Relaxed crystal structures

Hf3C2Sb (P63/mmc), relaxed in r2SCAN:
{"group": "P6_3/mmc", "cell": {"a": 3.366, "c": 19.152}, "sites": [["Hf", "2a", 0, 0, 0], ["Hf", "4f", "1/3", "2/3", 0.1309], ["C", "4f", "1/3", "2/3", 0.5716], ["Sb", "2b", 0, 0, 0.25]]}

Ti4AgC3 (P63/mmc), relaxed in r2SCAN:
{"group": "P6_3/mmc", "cell": {"a": 3.07, "c": 23.908}, "sites": [["Ti", "4e", 0, 0, 0.151], ["Ti", "4f", "1/3", "2/3", 0.0502], ["Ag", "2c", "1/3", "2/3", 0.25], ["C", "2a", 0, 0, 0], ["C", "4f", "1/3", "2/3", 0.6069]]}

Ti4AgC3 (P63/mmc), relaxed in PBEsol:
{"group": "P6_3/mmc", "cell": {"a": 3.047, "c": 23.648}, "sites": [["Ti", "4e", 0, 0, 0.1514], ["Ti", "4f", "1/3", "2/3", 0.0504], ["Ag", "2c", "1/3", "2/3", 0.25], ["C", "2a", 0, 0, 0], ["C", "4f", "1/3", "2/3", 0.6068]]}

Ti4CdC3 (P63/mmc), relaxed in r2SCAN:
{"group": "P6_3/mmc", "cell": {"a": 3.09, "c": 24.28}, "sites": [["Ti", "4e", 0, 0, 0.1477], ["Ti", "4f", "1/3", "2/3", 0.0492], ["Cd", "2c", "1/3", "2/3", 0.25], ["C", "2a", 0, 0, 0], ["C", "4f", "1/3", "2/3", 0.605]]}

Ti2Cr2C3 (C2/m), relaxed in r2SCAN:
{"group": "C2/m", "cell": {"a": 10.034, "b": 2.995, "c": 5.098, "beta": 106.27}, "sites": [["Ti", "4i", 0.382, 0, 0.1383], ["Cr", "4i", 0.1477, 0, 0.3466], ["C", "2a", 0, 0, 0], ["C", "4i", 0.2438, 0, 0.7428]]}

Ti2Cr2C3 (R-3m), relaxed in r2SCAN:
{"group": "R-3m", "cell": {"a": 3.011, "c": 28.172}, "sites": [["Ti", "6c", 0, 0, 0.2898], ["Cr", "6c", 0, 0, 0.1261], ["C", "3a", 0, 0, 0], ["C", "6c", 0, 0, 0.4251]]}

Ti2Cr2C3 (R-3m), relaxed in PBEsol:
{"group": "R-3m", "cell": {"a": 2.934, "c": 27.603}, "sites": [["Ti", "6c", 0, 0, 0.2885], ["Cr", "6c", 0, 0, 0.1287], ["C", "3a", 0, 0, 0], ["C", "6c", 0, 0, 0.4269]]}
